Relaxed point defects in AcBa3Al8 (Pmma)

Each is one defect in a periodic cell, named by the atoms that it adds and removes. Nearby atoms may have rearranged, and its site needn't be the most stable one. Unless it was free, the lattice is the bulk crystal's, which may come from another functional.

One interstitial N atom (Ac4Al32Ba12N), relaxed in r2SCAN with the lattice free:
49
Lattice="0.0387 -16.5029 8.0084 4.9433 -16.5029 0.0236 0 33.0057 0.0001" pbc="T T T"
Al 1.251 -5.499 0.73
Al 1.254 2.56 0.708
Al 1.245 5.494 0.712
Al 1.227 11.012 0.703
Al 1.183 13.972 0.689
Al 1.232 19.074 0.711
Al 1.236 21.996 0.713
Al 1.414 -2.575 0.861
Ba 3.72 -8.248 1.513
Ba 3.715 8.248 1.502
Ac 3.72 16.392 1.521
Ac 3.758 0.027 1.591
Ba 3.706 12.449 2.402
Ba 3.711 -12.408 2.496
Ba 3.735 -4.103 2.55
Ba 3.714 4.101 2.522
Al 1.25 -9.685 3.277
Al 1.24 -6.82 3.276
Al 1.243 1.38 3.274
Al 1.252 6.828 3.283
Al 1.256 9.722 3.286
Al 1.231 15.092 3.321
Al 1.238 17.881 3.323
Al 1.291 -1.364 3.354
Al 3.755 -17.914 4.695
Al 3.747 -15.124 4.693
Al 3.735 -9.685 4.739
Al 3.745 -6.82 4.741
Al 3.694 -1.364 4.662
Al 3.742 1.38 4.742
Al 3.733 6.828 4.734
Al 3.73 9.722 4.731
Ba 1.274 -12.408 5.52
Ba 1.25 -4.103 5.467
Ba 1.271 4.101 5.494
Ba 1.279 12.449 5.615
Ac 1.227 0.027 6.425
Ac 1.265 -16.614 6.495
Ba 1.265 -8.248 6.504
Ba 1.271 8.248 6.515
Al 3.571 -2.575 7.156
Al 3.758 -21.994 7.313
Al 3.803 -19.033 7.327
Al 3.753 -13.932 7.306
Al 3.749 -11.01 7.303
Al 3.734 -5.499 7.287
Al 3.731 2.56 7.309
Al 3.741 5.494 7.305
N 0.04 14.754 8.001
